Relaxed structures from a DFT study of Re at the Σ7 (21-30)[0001] symmetric tilt grain boundary in hcp Ru

They can include metastable forms and reference structures, such as a clean host or a free molecule. Learned potentials proposed many of the starting structures, and made any amorphous part.

A periodic cell (ReRu95), relaxed in r2SCAN:
96
Lattice="10.8164 0 0 -5.4082 9.3673 0 0 0 12.787" pbc="T T T"
Re -0.002 1.561 1.064
Ru 2.707 1.566 1.064
Ru 5.406 1.559 1.064
Ru 8.105 1.566 1.065
Ru -1.361 3.903 1.064
Ru 1.358 3.903 1.064
Ru 4.053 3.901 1.064
Ru 6.76 3.901 1.065
Ru -2.705 6.245 1.064
Ru -0.002 6.242 1.064
Ru 2.701 6.245 1.064
Ru 5.406 6.246 1.064
Ru -4.061 8.579 1.064
Ru -1.355 8.587 1.064
Ru 1.351 8.587 1.064
Ru 4.057 8.579 1.064
Ru 1.353 0.779 3.192
Ru 4.053 0.781 3.197
Ru 6.759 0.78 3.197
Ru 9.459 0.778 3.192
Ru -0.002 3.126 3.192
Ru 2.702 3.123 3.197
Ru 5.406 3.122 3.194
Ru 8.11 3.123 3.197
Ru -1.354 5.463 3.197
Ru 1.349 5.463 3.196
Ru 4.054 5.464 3.194
Ru 6.759 5.465 3.194
Ru -2.707 7.807 3.197
Ru -0.002 7.806 3.195
Ru 2.703 7.807 3.197
Ru 5.406 7.805 3.198
Ru -0.002 1.561 5.324
Ru 2.703 1.564 5.331
Ru 5.406 1.561 5.327
Ru 8.109 1.564 5.331
Ru -1.357 3.902 5.331
Ru 1.353 3.902 5.331
Ru 4.055 3.902 5.326
Ru 6.758 3.903 5.326
Ru -2.706 6.244 5.327
Ru -0.002 6.245 5.327
Ru 2.702 6.244 5.327
Ru 5.406 6.243 5.326
Ru -4.06 8.583 5.331
Ru -1.354 8.586 5.327
Ru 1.35 8.586 5.327
Ru 4.056 8.583 5.331
Ru 1.349 0.781 7.458
Ru 4.055 0.78 7.458
Ru 6.757 0.78 7.458
Ru 9.462 0.781 7.457
Ru -0.002 3.122 7.458
Ru 2.702 3.123 7.458
Ru 5.406 3.123 7.458
Ru 8.11 3.123 7.457
Ru -1.355 5.465 7.458
Ru 1.35 5.465 7.458
Ru 4.054 5.464 7.458
Ru 6.758 5.464 7.457
Ru -2.705 7.805 7.457
Ru -0.002 7.806 7.458
Ru 2.701 7.805 7.458
Ru 5.406 7.806 7.458
Ru -0.002 1.561 9.592
Ru 2.703 1.564 9.584
Ru 5.406 1.561 9.588
Ru 8.109 1.563 9.584
Ru -1.357 3.902 9.584
Ru 1.353 3.902 9.585
Ru 4.055 3.902 9.589
Ru 6.758 3.903 9.589
Ru -2.706 6.244 9.588
Ru -0.002 6.245 9.588
Ru 2.702 6.244 9.588
Ru 5.406 6.243 9.589
Ru -4.06 8.583 9.584
Ru -1.354 8.586 9.588
Ru 1.35 8.586 9.588
Ru 4.056 8.583 9.585
Ru 1.353 0.779 11.723
Ru 4.053 0.781 11.718
Ru 6.759 0.781 11.718
Ru 9.459 0.779 11.722
Ru -0.002 3.126 11.723
Ru 2.703 3.123 11.718
Ru 5.406 3.122 11.721
Ru 8.11 3.122 11.717
Ru -1.354 5.463 11.718
Ru 1.349 5.463 11.718
Ru 4.054 5.464 11.721
Ru 6.759 5.464 11.721
Ru -2.707 7.807 11.718
Ru -0.002 7.806 11.721
Ru 2.703 7.807 11.718
Ru 5.406 7.805 11.717

A periodic cell (ReRu96), relaxed in r2SCAN:
97
Lattice="10.8164 0 0 -5.4082 9.3673 0 0 0 12.787" pbc="T T T"
Ru 0.166 1.381 1.11
Ru 2.864 1.368 1.096
Ru 5.513 1.384 1.144
Ru -1.212 3.744 1.113
Ru 1.491 3.713 1.096
Ru 4.183 3.714 1.141
Ru 6.913 3.717 1.113
Ru 0.09 6.007 1.097
Ru 2.861 6.032 1.111
Ru -2.562 6.058 1.094
Ru 5.531 6.073 1.097
Ru -3.93 8.393 1.083
Ru -1.221 8.398 1.099
Ru 4.196 8.397 1.096
Ru 8.407 1.528 1.26
Ru 1.384 8.058 1.471
Ru 1.491 0.582 3.221
Ru 4.188 0.581 3.238
Ru 6.898 0.595 3.249
Ru 0.142 2.942 3.233
Ru 2.825 2.934 3.224
Ru 5.547 2.928 3.232
Ru 1.48 5.264 3.242
Ru 4.192 5.27 3.237
Ru 6.886 5.283 3.224
Ru -2.59 7.616 3.236
Ru 5.527 7.622 3.235
Ru 9.625 0.575 3.267
Ru 8.237 2.972 3.286
Ru -1.231 5.267 3.255
Ru 2.908 7.576 3.312
Ru 0.009 7.563 3.355
Ru 2.814 1.381 5.336
Ru 4.174 3.72 5.341
Ru 6.885 3.725 5.345
Ru 0.144 1.381 5.352
Ru 5.536 1.373 5.352
Ru 8.248 1.375 5.356
Ru -1.21 3.722 5.362
Ru 1.481 3.714 5.357
Ru 0.126 6.031 5.382
Ru 2.832 6.041 5.373
Ru -2.586 6.051 5.362
Ru 5.54 6.055 5.356
Ru -3.933 8.392 5.354
Ru -1.255 8.385 5.366
Ru 1.481 8.395 5.361
Ru 4.196 8.389 5.375
Ru 4.097 0.534 7.377
Ru 9.624 0.57 7.424
Ru 5.535 3.004 7.414
Ru 1.474 0.589 7.465
Ru 6.894 0.601 7.465
Ru 0.14 2.945 7.479
Ru 2.821 2.943 7.465
Ru 8.246 2.97 7.451
Ru -1.226 5.287 7.492
Ru 1.474 5.274 7.491
Ru 4.188 5.282 7.475
Ru 6.888 5.267 7.482
Ru -2.581 7.607 7.48
Ru 0.124 7.623 7.48
Ru 2.834 7.627 7.482
Ru 5.544 7.611 7.483
Ru 5.241 1.446 9.293
Ru 8.445 1.433 9.453
Ru 0.156 1.369 9.596
Ru 2.788 1.368 9.608
Ru -1.199 3.741 9.598
Ru 1.485 3.723 9.615
Ru 4.177 3.74 9.595
Ru 6.891 3.715 9.619
Ru 2.834 6.046 9.567
Ru 5.552 6.042 9.613
Ru -2.579 6.053 9.625
Ru 0.139 6.081 9.617
Ru -3.916 8.404 9.621
Ru -1.219 8.401 9.614
Ru 1.482 8.376 9.57
Ru 4.207 8.416 9.591
Ru 6.69 1.214 10.982
Ru 2.938 7.484 11.63
Ru 9.684 0.623 11.725
Ru 0.132 2.939 11.747
Ru -1.199 5.292 11.74
Ru 1.502 5.292 11.74
Ru 4.177 5.267 11.748
Ru -2.543 7.63 11.748
Ru 0.12 7.611 11.736
Ru 5.553 7.615 11.735
Re 1.506 0.603 11.758
Ru 4.179 0.585 11.757
Ru 2.852 2.951 11.757
Ru 8.325 3 11.768
Ru 5.462 3.069 11.849
Ru 6.898 5.291 11.761
Ru 7.346 0.039 12.606

A periodic cell (Ru96), relaxed in r2SCAN:
96
Lattice="10.8164 0 0 -5.4082 9.3673 0 0 0 12.787" pbc="T T T"
Ru 0.192 1.374 1.095
Ru 2.895 1.374 1.095
Ru 5.6 1.374 1.095
Ru 8.304 1.374 1.095
Ru -1.161 3.715 1.095
Ru 1.544 3.716 1.095
Ru 4.248 3.716 1.095
Ru 6.952 3.716 1.095
Ru -2.513 6.057 1.095
Ru 0.191 6.057 1.096
Ru 2.896 6.057 1.096
Ru 5.6 6.057 1.096
Ru -3.865 8.399 1.095
Ru -1.161 8.399 1.095
Ru 1.543 8.399 1.096
Ru 4.248 8.399 1.095
Ru 1.543 0.594 3.226
Ru 4.247 0.594 3.226
Ru 6.951 0.594 3.226
Ru 9.656 0.594 3.226
Ru 0.191 2.936 3.226
Ru 2.895 2.936 3.226
Ru 5.599 2.936 3.226
Ru 8.303 2.935 3.226
Ru -1.161 5.277 3.226
Ru 1.543 5.277 3.226
Ru 4.247 5.277 3.226
Ru 6.951 5.277 3.226
Ru -2.513 7.619 3.226
Ru 0.191 7.619 3.226
Ru 2.895 7.619 3.227
Ru 5.599 7.619 3.226
Ru 0.191 1.374 5.358
Ru 2.896 1.374 5.358
Ru 5.6 1.374 5.358
Ru 8.304 1.374 5.358
Ru -1.161 3.716 5.358
Ru 1.544 3.716 5.358
Ru 4.248 3.716 5.358
Ru 6.952 3.716 5.358
Ru -2.513 6.057 5.358
Ru 0.191 6.057 5.358
Ru 2.896 6.057 5.358
Ru 5.6 6.057 5.358
Ru -3.865 8.399 5.358
Ru -1.161 8.399 5.358
Ru 1.543 8.399 5.358
Ru 4.248 8.399 5.358
Ru 1.543 0.594 7.489
Ru 4.247 0.594 7.489
Ru 6.951 0.594 7.489
Ru 9.656 0.594 7.489
Ru 0.191 2.936 7.489
Ru 2.895 2.936 7.489
Ru 5.599 2.936 7.489
Ru 8.303 2.935 7.489
Ru -1.161 5.277 7.489
Ru 1.543 5.277 7.489
Ru 4.247 5.277 7.489
Ru 6.951 5.277 7.489
Ru -2.513 7.619 7.489
Ru 0.191 7.619 7.489
Ru 2.895 7.619 7.489
Ru 5.599 7.619 7.489
Ru 0.192 1.374 9.62
Ru 2.896 1.373 9.62
Ru 5.6 1.374 9.62
Ru 8.304 1.374 9.62
Ru -1.161 3.715 9.62
Ru 1.544 3.716 9.62
Ru 4.248 3.716 9.62
Ru 6.952 3.716 9.62
Ru -2.513 6.057 9.62
Ru 0.191 6.057 9.62
Ru 2.896 6.057 9.62
Ru 5.6 6.057 9.62
Ru -3.865 8.399 9.62
Ru -1.161 8.399 9.62
Ru 1.543 8.399 9.62
Ru 4.248 8.399 9.62
Ru 1.543 0.594 11.751
Ru 4.247 0.594 11.751
Ru 6.951 0.594 11.751
Ru 9.656 0.594 11.751
Ru 0.191 2.935 11.751
Ru 2.895 2.936 11.751
Ru 5.599 2.936 11.751
Ru 8.303 2.935 11.751
Ru -1.161 5.277 11.751
Ru 1.543 5.277 11.751
Ru 4.247 5.277 11.751
Ru 6.951 5.277 11.751
Ru -2.513 7.619 11.751
Ru 0.191 7.619 11.751
Ru 2.895 7.619 11.751
Ru 5.6 7.619 11.751

A periodic cell (ReRu107), relaxed in r2SCAN with the first 16 atoms held:
108
Lattice="4.2623 7.1544 0 -4.2623 7.1544 0 0 0 24.4834" pbc="T T T"
Ru 1.066 2.713 0.559
Ru -1.065 4.311 0.594
Ru 1.066 9.867 0.559
Ru -1.065 11.465 0.594
Ru -3.196 7.284 0.99
Ru 1.066 7.285 0.99
Ru -1.065 8.839 1.774
Ru 3.197 8.84 1.774
Ru 1.066 2.329 22.514
Ru 1.066 9.484 22.514
Ru -1.065 6.449 23.426
Ru 3.197 6.448 23.426
Ru 1.066 4.989 23.677
Ru 1.066 12.144 23.677
Ru -1.065 8.812 23.876
Ru 3.197 8.812 23.876
Ru 1.066 4.814 2.068
Ru 1.066 11.969 2.069
Ru -1.065 6.301 2.339
Ru 3.197 6.301 2.339
Ru 1.066 2.236 3.128
Ru 1.066 9.39 3.128
Ru -1.065 3.784 3.301
Ru -1.066 10.938 3.301
Ru -3.196 6.847 3.832
Ru 1.066 6.847 3.832
Ru -1.065 8.364 4.287
Ru 3.198 8.364 4.287
Ru 1.066 4.293 4.774
Ru 1.066 11.448 4.774
Ru -1.065 5.836 5.033
Ru 3.197 5.836 5.033
Ru -3.196 8.88 5.741
Ru 1.066 8.88 5.74
Ru -1.065 3.26 5.988
Ru -1.065 10.414 5.988
Ru -3.197 6.346 6.515
Ru 1.066 6.346 6.515
Ru -1.065 7.869 6.923
Ru 3.197 7.869 6.923
Ru 1.066 3.792 7.443
Ru 1.066 10.946 7.443
Ru -1.066 5.322 7.669
Ru -1.065 12.477 7.669
Ru -3.197 8.4 8.398
Ru 1.066 8.399 8.399
Ru -1.066 2.773 8.673
Ru -1.065 9.927 8.673
Ru -3.196 5.839 9.106
Ru 1.066 5.84 9.103
Ru -1.067 7.357 9.557
Ru 3.198 7.357 9.557
Ru 1.066 3.255 10.153
Ru 1.066 10.417 10.156
Ru -1.063 4.827 10.271
Ru -1.068 11.982 10.271
Ru -3.196 7.878 11.2
Ru 1.066 7.871 11.177
Ru -1.063 2.184 11.431
Ru -1.068 9.338 11.431
Ru -3.197 5.502 11.632
Ru 1.065 5.51 11.631
Ru 1.066 2.874 12.829
Ru -1.067 4.457 12.8
Ru 1.066 10.006 12.825
Ru -1.064 11.611 12.8
Ru -1.088 7.039 13.223
Ru 3.218 7.039 13.223
Ru -3.196 5.469 14.017
Ru 1.066 5.484 14.018
Ru -1.07 2.359 14.308
Ru -1.06 9.514 14.308
Re -3.197 8.02 14.564
Ru 1.066 8.019 14.571
Ru -1.063 4.924 15.373
Ru -1.067 12.078 15.373
Ru 1.066 3.377 15.55
Ru 1.066 10.533 15.557
Ru -1.071 7.472 16.067
Ru 3.204 7.472 16.067
Ru -3.196 5.946 16.528
Ru 1.066 5.95 16.531
Ru -1.066 2.867 17.018
Ru -1.064 10.022 17.018
Ru -3.196 8.485 17.273
Ru 1.066 8.481 17.275
Ru -1.066 5.436 17.984
Ru 3.198 5.435 17.984
Ru 1.066 3.9 18.231
Ru 1.066 11.055 18.234
Ru -1.068 7.969 18.756
Ru 3.199 7.969 18.756
Ru -3.196 6.447 19.164
Ru 1.066 6.447 19.165
Ru -1.065 3.371 19.689
Ru -1.066 10.525 19.689
Ru 1.066 1.841 19.919
Ru 1.066 8.995 19.911
Ru -1.065 5.916 20.641
Ru 3.197 5.916 20.641
Ru 1.066 4.388 20.92
Ru 1.066 11.541 20.918
Ru -1.064 8.475 21.348
Ru 3.197 8.475 21.348
Ru -3.196 6.96 21.798
Ru 1.066 6.959 21.796
Ru -1.065 3.903 22.402
Ru -1.064 11.057 22.402

A periodic cell (ReRu107), relaxed in r2SCAN with the first 16 atoms held:
108
Lattice="4.2623 7.1544 0 -4.2623 7.1544 0 0 0 24.4834" pbc="T T T"
Ru 1.066 2.713 0.559
Ru -1.065 4.311 0.594
Ru 1.066 9.867 0.559
Ru -1.065 11.465 0.594
Ru -3.196 7.284 0.99
Ru 1.066 7.285 0.99
Ru -1.065 8.839 1.774
Ru 3.197 8.84 1.774
Ru 1.066 2.329 22.514
Ru 1.066 9.484 22.514
Ru -1.065 6.449 23.426
Ru 3.197 6.448 23.426
Ru 1.066 4.989 23.677
Ru 1.066 12.144 23.677
Ru -1.065 8.812 23.876
Ru 3.197 8.812 23.876
Ru 1.067 4.813 2.07
Ru 1.066 11.967 2.07
Ru -1.065 6.301 2.34
Ru 3.197 6.302 2.34
Ru 1.066 2.236 3.128
Ru 1.066 9.39 3.129
Ru -1.065 3.783 3.303
Ru -1.065 10.937 3.304
Ru -3.196 6.847 3.832
Ru 1.066 6.847 3.832
Ru -1.065 8.363 4.287
Ru 3.198 8.364 4.287
Ru 1.066 4.294 4.774
Ru 1.066 11.449 4.774
Ru -1.065 5.836 5.033
Ru 3.197 5.837 5.033
Ru -3.196 8.881 5.741
Ru 1.065 8.881 5.741
Ru -1.065 3.262 5.991
Ru -1.065 10.417 5.985
Ru -3.196 6.346 6.517
Ru 1.065 6.346 6.517
Ru -1.065 7.87 6.925
Ru 3.197 7.87 6.923
Ru 1.068 3.791 7.447
Ru 1.063 10.945 7.447
Ru -1.065 5.319 7.67
Ru -1.065 12.476 7.669
Ru -3.197 8.401 8.398
Ru 1.066 8.401 8.398
Ru -1.065 2.772 8.674
Ru -1.065 9.923 8.677
Ru -3.198 5.844 9.106
Ru 1.069 5.845 9.106
Ru -1.066 7.366 9.562
Ru 3.197 7.365 9.553
Ru 1.072 3.263 10.158
Ru 1.06 10.417 10.158
Ru -1.065 4.83 10.273
Ru -1.065 11.99 10.275
Ru -3.202 7.878 11.192
Ru 1.072 7.878 11.191
Ru -1.066 2.193 11.437
Re -1.065 9.324 11.441
Ru -3.187 5.503 11.634
Ru 1.056 5.503 11.634
Ru 1.067 2.869 12.844
Ru -1.066 4.463 12.811
Ru 1.066 10.024 12.845
Ru -1.065 11.619 12.8
Ru 3.197 7.046 13.218
Ru -1.065 7.063 13.164
Ru -3.2 5.485 14.018
Ru 1.07 5.484 14.018
Ru -1.065 2.346 14.314
Ru -1.065 9.499 14.31
Ru -3.199 8.019 14.575
Ru 1.067 8.019 14.575
Ru -1.065 4.921 15.378
Ru -1.065 12.078 15.378
Ru 1.068 3.378 15.544
Ru 1.063 10.532 15.544
Ru -1.065 7.465 16.067
Ru 3.197 7.469 16.071
Ru -3.195 5.951 16.531
Ru 1.066 5.951 16.531
Ru -1.065 2.87 17.017
Ru -1.065 10.023 17.021
Ru -3.195 8.48 17.274
Ru 1.065 8.48 17.274
Ru -1.065 5.435 17.986
Ru 3.197 5.437 17.985
Ru 1.066 3.902 18.234
Ru 1.066 11.057 18.234
Ru -1.066 7.968 18.756
Ru 3.197 7.969 18.758
Ru -3.196 6.447 19.167
Ru 1.066 6.447 19.167
Ru -1.065 3.369 19.687
Ru -1.065 10.524 19.686
Ru 1.066 1.838 19.911
Ru 1.066 8.993 19.911
Ru -1.065 5.915 20.643
Ru 3.197 5.915 20.642
Ru 1.066 4.386 20.917
Ru 1.066 11.541 20.917
Ru -1.065 8.476 21.346
Ru 3.198 8.476 21.347
Ru -3.196 6.96 21.796
Ru 1.066 6.96 21.796
Ru -1.065 3.904 22.403
Ru -1.065 11.058 22.403

A periodic cell (ReRu107), relaxed in r2SCAN with the first 16 atoms held:
108
Lattice="4.2623 7.1544 0 -4.2623 7.1544 0 0 0 24.4834" pbc="T T T"
Ru 1.066 2.713 0.559
Ru -1.065 4.311 0.594
Ru 1.066 9.867 0.559
Ru -1.065 11.465 0.594
Ru -3.196 7.284 0.99
Ru 1.066 7.285 0.99
Ru -1.065 8.839 1.774
Ru 3.197 8.84 1.774
Ru 1.066 2.329 22.514
Ru 1.066 9.484 22.514
Ru -1.065 6.449 23.426
Ru 3.197 6.448 23.426
Ru 1.066 4.989 23.677
Ru 1.066 12.144 23.677
Ru -1.065 8.812 23.876
Ru 3.197 8.812 23.876
Ru 1.066 4.815 2.067
Ru 1.066 11.97 2.067
Ru -1.065 6.301 2.339
Ru 3.197 6.301 2.337
Ru 1.067 2.237 3.128
Ru 1.065 9.391 3.128
Ru -1.065 3.786 3.301
Ru -1.065 10.941 3.295
Ru -3.196 6.846 3.833
Ru 1.067 6.846 3.833
Ru -1.065 8.363 4.287
Ru 3.198 8.366 4.287
Ru 1.067 4.293 4.776
Ru 1.066 11.447 4.776
Ru -1.065 5.835 5.033
Ru 3.198 5.836 5.034
Ru -3.196 8.882 5.74
Ru 1.066 8.882 5.74
Ru -1.065 3.254 5.989
Ru -1.065 10.41 5.986
Ru -3.197 6.348 6.517
Ru 1.066 6.348 6.517
Ru -1.065 7.875 6.917
Ru 3.197 7.877 6.914
Ru 1.07 3.794 7.447
Ru 1.062 10.948 7.447
Ru -1.065 5.328 7.674
Ru -1.065 12.482 7.676
Ru -3.194 8.401 8.398
Ru 1.064 8.401 8.398
Ru -1.065 2.775 8.678
Re -1.065 9.934 8.686
Ru -3.193 5.843 9.107
Ru 1.064 5.843 9.107
Ru -1.065 7.359 9.568
Ru 3.197 7.361 9.559
Ru 1.064 3.261 10.166
Ru 1.069 10.415 10.166
Ru -1.065 4.83 10.274
Ru -1.065 11.996 10.277
Ru -3.199 7.873 11.188
Ru 1.07 7.873 11.188
Ru -1.065 2.168 11.448
Ru -1.065 9.323 11.44
Ru -3.191 5.507 11.637
Ru 1.06 5.507 11.637
Ru 1.069 2.857 12.842
Ru -1.065 4.45 12.804
Ru 1.065 10.012 12.842
Ru -1.065 11.607 12.803
Ru -1.065 7.033 13.218
Ru 3.197 7.035 13.227
Ru -3.197 5.475 14.019
Ru 1.068 5.475 14.019
Ru -1.064 2.348 14.311
Ru -1.064 9.503 14.315
Ru -3.196 8.015 14.579
Ru 1.066 8.015 14.579
Ru -1.065 4.924 15.374
Ru -1.065 12.079 15.374
Ru 1.066 3.377 15.547
Ru 1.066 10.531 15.547
Ru -1.064 7.468 16.073
Ru 3.198 7.469 16.074
Ru -3.195 5.951 16.531
Ru 1.067 5.951 16.531
Ru -1.065 2.867 17.019
Ru -1.065 10.021 17.019
Ru -3.196 8.478 17.276
Ru 1.067 8.479 17.276
Ru -1.065 5.435 17.984
Ru 3.198 5.435 17.983
Ru 1.067 3.901 18.232
Ru 1.066 11.055 18.232
Ru -1.065 7.968 18.758
Ru 3.197 7.968 18.759
Ru -3.196 6.445 19.167
Ru 1.066 6.445 19.167
Ru -1.065 3.37 19.688
Ru -1.065 10.524 19.688
Ru 1.067 1.838 19.912
Ru 1.066 8.993 19.912
Ru -1.065 5.915 20.643
Ru 3.197 5.915 20.643
Ru 1.066 4.387 20.918
Ru 1.066 11.541 20.918
Ru -1.064 8.475 21.348
Ru 3.198 8.476 21.347
Ru -3.196 6.959 21.797
Ru 1.066 6.959 21.797
Ru -1.065 3.902 22.402
Ru -1.065 11.057 22.402

A periodic cell (ReRu107), relaxed in r2SCAN with the first 16 atoms held:
108
Lattice="4.2623 7.1544 0 -4.2623 7.1544 0 0 0 24.4834" pbc="T T T"
Ru 1.066 2.713 0.559
Ru -1.065 4.311 0.594
Ru 1.066 9.867 0.559
Ru -1.065 11.465 0.594
Ru -3.196 7.284 0.99
Ru 1.066 7.285 0.99
Ru -1.065 8.839 1.774
Ru 3.197 8.84 1.774
Ru 1.066 2.329 22.514
Ru 1.066 9.484 22.514
Ru -1.065 6.449 23.426
Ru 3.197 6.448 23.426
Ru 1.066 4.989 23.677
Ru 1.066 12.144 23.677
Ru -1.065 8.812 23.876
Ru 3.197 8.812 23.876
Ru 1.066 4.814 2.068
Ru 1.066 11.968 2.068
Ru -1.065 6.3 2.339
Ru 3.197 6.3 2.338
Ru 1.066 2.234 3.128
Ru 1.066 9.389 3.128
Ru -1.065 3.783 3.301
Ru -1.065 10.938 3.3
Ru -3.196 6.845 3.832
Ru 1.066 6.845 3.832
Ru -1.065 8.362 4.287
Ru 3.197 8.362 4.287
Ru 1.066 4.292 4.775
Ru 1.066 11.446 4.775
Ru -1.065 5.835 5.033
Ru 3.197 5.834 5.033
Ru -3.197 8.878 5.74
Ru 1.066 8.878 5.74
Ru -1.065 3.258 5.988
Ru -1.065 10.412 5.988
Ru -3.197 6.345 6.515
Ru 1.065 6.345 6.515
Ru -1.065 7.866 6.923
Ru 3.197 7.867 6.923
Ru 1.065 3.79 7.441
Ru 1.066 10.944 7.441
Ru -1.065 5.319 7.669
Ru -1.065 12.475 7.668
Ru -3.196 8.397 8.399
Ru 1.065 8.397 8.399
Ru -1.065 2.771 8.673
Ru -1.065 9.924 8.67
Ru -3.195 5.838 9.105
Ru 1.065 5.838 9.105
Ru -1.066 7.354 9.558
Ru 3.197 7.354 9.555
Ru 1.068 3.259 10.157
Ru 1.064 10.413 10.157
Ru -1.066 4.825 10.275
Ru -1.066 11.977 10.266
Ru -3.201 7.878 11.179
Ru 1.07 7.878 11.179
Ru -1.066 2.177 11.43
Ru -1.066 9.329 11.434
Ru -3.2 5.502 11.629
Ru 1.068 5.502 11.629
Ru 1.066 2.861 12.831
Ru -1.066 4.456 12.806
Ru 1.067 10.015 12.831
Ru -1.065 11.619 12.805
Ru -1.066 7.058 13.168
Ru 3.196 7.05 13.187
Ru -3.191 5.492 14.013
Ru 1.06 5.491 14.013
Ru -1.065 2.348 14.308
Re -1.065 9.491 14.303
Ru -3.201 8.013 14.58
Ru 1.069 8.013 14.58
Ru -1.065 4.934 15.37
Ru -1.065 12.089 15.366
Ru 1.071 3.385 15.541
Ru 1.06 10.54 15.541
Ru -1.065 7.478 16.084
Ru 3.197 7.477 16.086
Ru -3.197 5.956 16.531
Ru 1.068 5.956 16.531
Ru -1.065 2.869 17.017
Ru -1.065 10.024 17.02
Ru -3.197 8.486 17.274
Ru 1.067 8.486 17.274
Ru -1.065 5.434 17.985
Ru 3.197 5.436 17.985
Ru 1.068 3.902 18.231
Ru 1.065 11.056 18.231
Ru -1.066 7.971 18.754
Ru 3.197 7.973 18.757
Ru -3.196 6.447 19.166
Ru 1.066 6.447 19.166
Ru -1.066 3.373 19.687
Ru -1.065 10.528 19.693
Ru 1.067 1.841 19.912
Ru 1.065 8.996 19.912
Ru -1.065 5.916 20.644
Ru 3.197 5.917 20.643
Ru 1.066 4.389 20.919
Ru 1.066 11.543 20.919
Ru -1.065 8.476 21.348
Ru 3.198 8.478 21.347
Ru -3.197 6.961 21.797
Ru 1.066 6.961 21.797
Ru -1.065 3.903 22.401
Ru -1.065 11.057 22.399

A periodic cell (ReRu107), relaxed in r2SCAN with the first 16 atoms held:
108
Lattice="4.2623 7.1544 0 -4.2623 7.1544 0 0 0 24.4834" pbc="T T T"
Ru 1.066 2.713 0.559
Ru -1.065 4.311 0.594
Ru 1.066 9.867 0.559
Ru -1.065 11.465 0.594
Ru -3.196 7.284 0.99
Ru 1.066 7.285 0.99
Ru -1.065 8.839 1.774
Ru 3.197 8.84 1.774
Ru 1.066 2.329 22.514
Ru 1.066 9.484 22.514
Ru -1.065 6.449 23.426
Ru 3.197 6.448 23.426
Ru 1.066 4.989 23.677
Ru 1.066 12.144 23.677
Ru -1.065 8.812 23.876
Ru 3.197 8.812 23.876
Ru 1.066 4.814 2.068
Ru 1.066 11.968 2.067
Ru -1.066 6.3 2.338
Ru 3.197 6.3 2.338
Ru 1.066 2.234 3.127
Ru 1.066 9.388 3.128
Ru -1.065 3.783 3.3
Ru -1.065 10.937 3.3
Ru -3.196 6.844 3.83
Ru 1.066 6.845 3.828
Ru -1.065 8.361 4.285
Ru 3.198 8.361 4.285
Ru 1.066 4.291 4.774
Ru 1.066 11.445 4.774
Ru -1.064 5.834 5.032
Ru 3.197 5.834 5.032
Ru -3.196 8.877 5.737
Ru 1.066 8.876 5.737
Ru -1.065 3.256 5.986
Ru -1.064 10.41 5.986
Ru -3.197 6.343 6.513
Ru 1.066 6.343 6.516
Ru -1.065 7.866 6.921
Ru 3.197 7.866 6.921
Ru 1.066 3.785 7.441
Ru 1.066 10.941 7.443
Ru -1.067 5.318 7.664
Ru -1.063 12.472 7.664
Ru -3.196 8.396 8.397
Ru 1.066 8.396 8.401
Ru -1.064 2.769 8.674
Ru -1.066 9.924 8.674
Ru -3.196 5.836 9.1
Ru 1.066 5.835 9.092
Ru -1.064 7.349 9.547
Ru 3.196 7.349 9.547
Ru 1.066 3.254 10.157
Ru 1.066 10.407 10.159
Ru -1.066 4.824 10.269
Ru -1.064 11.979 10.269
Ru -3.196 7.868 11.173
Ru 1.066 7.873 11.172
Ru -1.063 2.168 11.433
Ru -1.068 9.322 11.433
Ru -3.197 5.508 11.626
Ru 1.065 5.502 11.621
Ru 1.066 2.852 12.845
Ru -1.084 4.439 12.794
Ru 1.066 9.988 12.84
Ru -1.047 11.594 12.793
Ru -1.063 7.027 13.231
Ru 3.194 7.028 13.23
Ru -3.196 5.476 14.012
Re 1.067 5.481 14.014
Ru -1.066 2.345 14.315
Ru -1.063 9.5 14.315
Ru -3.197 8.013 14.588
Ru 1.066 8.012 14.593
Ru -1.066 4.93 15.366
Ru -1.064 12.084 15.366
Ru 1.066 3.37 15.536
Ru 1.066 10.533 15.542
Ru -1.068 7.47 16.085
Ru 3.201 7.471 16.085
Ru -3.196 5.952 16.529
Ru 1.067 5.963 16.531
Ru -1.064 2.87 17.019
Ru -1.066 10.024 17.019
Ru -3.196 8.475 17.287
Ru 1.066 8.482 17.281
Ru -1.063 5.437 17.984
Ru 3.196 5.437 17.985
Ru 1.066 3.901 18.232
Ru 1.066 11.059 18.234
Ru -1.064 7.971 18.763
Ru 3.196 7.971 18.762
Ru 1.066 6.45 19.172
Ru -3.196 6.453 19.164
Ru -1.066 3.373 19.687
Ru -1.065 10.527 19.687
Ru 1.066 1.841 19.914
Ru 1.066 8.998 19.913
Ru -1.066 5.916 20.643
Ru 3.198 5.916 20.643
Ru 1.066 4.387 20.919
Ru 1.066 11.541 20.917
Ru -1.065 8.477 21.349
Ru 3.198 8.477 21.349
Ru -3.197 6.961 21.798
Ru 1.066 6.959 21.797
Ru -1.065 3.903 22.402
Ru -1.065 11.057 22.403
